Relaxed surfaces of ZnCrTe2 (I-42d)

Miller indices refer to the conventional cell with roughly a = 6.3 Å, c = 12.1 Å. A slab's termination, or an adsorbate's site, needn't be the most stable one. Unless it was free, the lattice is the bulk crystal's, which may come from another functional.

A (110) slab (6 Cr, 12 Te and 6 Zn atoms, net moment 24 μB), relaxed in r2SCAN:
24
Lattice="7.4948 0 0 -2.2941 7.135 0 0 0 25.3834" pbc="T T F"
Te 3.95 2.684 7.062
Te -0.859 6.348 7.209
Zn 6.045 3.918 7.869
Cr 3.022 0.756 8.817
Zn 2.697 3.636 9.117
Te 0.253 2.616 9.406
Te 2.789 6.202 9.434
Cr -2.168 7.057 9.399
Te 3.828 2.415 11.374
Te -0.965 5.991 11.585
Cr 6.418 3.255 11.682
Zn 1.547 6.872 11.663
Cr 2.67 3.255 13.702
Zn -2.201 6.872 13.72
Te 2.783 5.991 13.799
Te 0.08 2.415 14.009
Te -0.958 6.202 15.949
Te 4.001 2.616 15.977
Cr 1.58 7.057 15.984
Zn -1.05 3.636 16.267
Cr 6.769 0.756 16.566
Zn 2.297 3.918 17.514
Te 2.889 6.348 18.174
Te 0.202 2.684 18.322

A (111) slab (12 Cr, 24 Te and 12 Zn atoms, net moment 48 μB), relaxed in r2SCAN with the first 20 atoms held:
48
Lattice="8.8293 0 0 -4.4146 12.8926 0 0 0 26.2362" pbc="T T F"
Zn 0 7.202 10.801
Cr 4.415 7.202 10.801
Te 4.448 2.19 11.288
Te -0.033 2.167 11.351
Cr 2.207 3.601 11.838
Zn 6.622 3.601 11.838
Te -2.241 11.481 12.325
Te 2.241 11.459 12.387
Zn 0 0 12.875
Cr 4.415 0 12.875
Te 0.033 7.88 13.362
Te 4.381 7.857 13.424
Cr -2.207 9.292 13.911
Zn 2.207 9.292 13.911
Te 6.589 4.279 14.399
Te 2.241 4.256 14.461
Cr 0 5.69 14.948
Zn 4.415 5.69 14.948
Te 0.033 0.678 15.436
Te 4.381 0.655 15.498
Te 4.481 3.569 7.227
Te -0.045 3.352 7.344
Te -2.183 12.715 8.049
Te 6.569 0.151 8.306
Zn 2.232 4.189 8.274
Zn 4.178 1.393 8.621
Cr 0.106 1.194 8.822
Cr 6.585 3.14 8.991
Te 0.041 9.302 9.253
Te 4.433 9.377 9.336
Zn -2.116 10.706 9.729
Cr 2.229 10.782 9.77
Te 6.645 5.695 10.235
Te 2.184 5.803 10.318
Cr 4.355 10.883 14.969
Cr 2.253 7.232 16.045
Zn 2.164 2.029 16.104
Cr 6.658 2.1 16.051
Zn -0.042 11.023 16.114
Te 2.257 9.942 16.528
Te -2.371 10.044 16.61
Zn -2.179 7.48 16.959
Cr 4.376 3.618 17.331
Te 4.4 6.349 17.553
Te 0.102 6.508 17.622
Zn -0.078 3.949 18.097
Te 2.131 2.736 18.603
Te 6.554 2.734 18.637

A (100) slab (8 Cr, 16 Te and 8 Zn atoms, net moment 32 μB), relaxed in r2SCAN:
32
Lattice="6.2432 0 0 0 12.1132 0 0 0 26.7665" pbc="T T F"
Te 1.802 1.812 8.413
Te 1.561 7.56 8.634
Te 4.545 10.447 8.584
Zn 6.23 0.144 8.658
Te 4.75 4.53 8.746
Cr 3.045 0.069 10.108
Zn 3.122 6.072 10.146
Zn 0.009 9.123 10.11
Cr 0.063 2.873 10.198
Cr 0.045 6.083 10.185
Te 1.49 10.622 11.73
Te 4.615 1.521 11.843
Te 1.614 4.502 11.822
Te 4.649 7.614 11.802
Zn 0.046 0.078 13.253
Cr 6.158 5.98 13.373
Cr 3.037 9.161 13.394
Zn 3.168 2.95 13.514
Te 1.493 1.507 14.924
Te 4.736 10.639 14.944
Te 4.612 4.52 15.037
Te 1.527 7.528 14.965
Cr 3.185 0.155 16.569
Zn 0.001 9.07 16.62
Cr 3.167 9.058 16.581
Cr 6.166 2.959 16.659
Zn 3.131 6.019 16.656
Te 1.628 10.612 18.021
Zn 3.108 2.885 18.108
Te 4.682 7.582 18.133
Te 1.423 4.694 18.182
Te 4.923 1.216 18.354

A (102) slab (10 Cr, 20 Te and 10 Zn atoms, net moment 40 μB), relaxed in r2SCAN with the first 8 atoms held:
40
Lattice="6.2432 0 0 0 17.3966 0 0 0 23.0401" pbc="T T F"
Zn 3.122 2.109 11.52
Te 1.608 4.283 11.52
Zn 3.122 6.458 11.52
Cr 3.122 10.807 11.52
Te 1.514 12.982 11.52
Cr 3.122 15.156 11.52
Te 1.561 17.365 11.487
Te 1.561 8.598 11.553
Te 1.605 8.439 6.873
Te 1.551 4.012 7.139
Te 1.455 12.798 7.076
Te 1.629 17.062 7.341
Zn 2.63 6.267 7.801
Zn 2.637 10.621 7.796
Cr 1.979 1.894 8.794
Cr 2.052 14.813 8.789
Cr 0.177 8.467 9.166
Zn 6.179 12.747 9.184
Te 4.655 2.032 9.307
Cr 0.024 4.224 9.301
Zn 6.108 17.218 9.262
Te 4.674 6.39 9.415
Te 4.715 10.593 9.372
Te 4.709 14.982 9.36
Te 4.674 2.176 13.625
Cr 0.024 4.343 13.739
Te 4.655 6.534 13.733
Te 4.709 10.981 13.68
Te 4.715 15.37 13.668
Zn 6.108 8.745 13.778
Cr 0.177 0.099 13.874
Zn 6.179 13.216 13.856
Cr 1.979 6.672 14.246
Cr 2.052 11.15 14.251
Zn 2.63 2.3 15.239
Zn 2.637 15.342 15.245
Te 1.629 8.901 15.699
Te 1.551 4.555 15.901
Te 1.455 13.165 15.964
Te 1.605 0.127 16.167
